Relaxed point defects in Zr7N8 (P-1)

Each is one defect in a periodic cell, named by the atoms that it adds and removes. Nearby atoms may have rearranged, and its site needn't be the most stable one. Unless it was free, the lattice is the bulk crystal's, which may come from another functional.

One interstitial B atom (BN40Zr35), relaxed in PBEsol with the lattice free:
76
Lattice="4.6315 -5.8311 6.1196 7.3911 0.2999 -6.0978 8.251 5.1463 6.1164" pbc="T T T"
N 8.373 -0.528 -4.23
Zr 9.06 1.517 -3.814
Zr 9.231 -1.22 -2.298
N 10.408 0.766 -2.111
N 4.529 0.833 -1.824
Zr 11.016 2.937 -1.53
N 7.441 -0.68 -1.072
Zr 8.226 1.412 -0.831
N 10.163 -2.084 -0.397
Zr 5.607 -0.036 -0.019
Zr 11.096 -0.042 0.041
N 7.39 -3.453 0.414
N 12.889 -3.472 0.396
N 6.457 2.043 0.373
N 11.96 2.036 0.396
Zr 2.853 -1.469 0.832
Zr 8.417 -1.439 0.815
Zr 13.914 -1.431 0.828
Zr 12.971 4.043 0.839
N 10.113 -4.863 1.08
N 9.187 0.644 1.051
N 14.687 0.625 1.069
N 3.773 0.569 1.459
Zr 5.562 -2.864 1.576
Zr 11.078 -2.86 1.575
Zr 10.145 2.633 1.576
Zr 15.655 2.619 1.579
N 6.548 -0.87 1.861
N 12.039 -0.856 1.878
Zr 7.393 1.124 2.248
Zr 8.296 -4.345 2.316
Zr 12.854 1.157 2.316
N 3.665 -2.312 2.673
N 9.188 -2.315 2.675
N 14.719 -2.302 2.673
N 8.21 3.174 2.684
N 13.772 3.181 2.687
B 4.108 0.714 2.939
N 5.298 1.58 3.335
N 16.608 1.914 3.449
N 6.503 -3.57 3.487
N 11.996 -3.553 3.451
N 11.064 1.943 3.455
Zr 7.404 -1.525 3.82
Zr 12.914 -1.501 3.817
Zr 11.98 3.968 3.841
N 8.197 0.508 4.229
N 13.743 0.486 4.259
Zr 4.594 -3.01 4.549
Zr 9.167 2.497 4.533
Zr 10.151 -3.011 4.551
Zr 14.71 2.481 4.556
N 5.575 -1.013 5.044
N 11.105 -1.01 5.053
N 16.631 -1.006 5.063
N 10.168 4.502 5.08
Zr 7.287 -4.397 5.302
Zr 17.396 1.033 5.314
Zr 6.347 1.066 5.329
Zr 11.877 1.071 5.306
N 8.304 -2.379 5.711
N 13.83 -2.388 5.729
N 7.336 3.09 5.705
N 12.884 3.081 5.743
Zr 14.737 -0.36 6.125
Zr 9.213 -0.341 6.108
Zr 8.24 5.135 6.104
N 10.098 1.717 6.509
Zr 12.091 -1.764 6.928
N 12.836 0.31 7.19
Zr 9.228 -3.068 7.635
N 10.206 -1.164 7.973
N 15.737 -1.199 8.005
Zr 10.998 0.82 8.42
Zr 11.059 -1.842 9.929
N 11.871 0.127 10.348
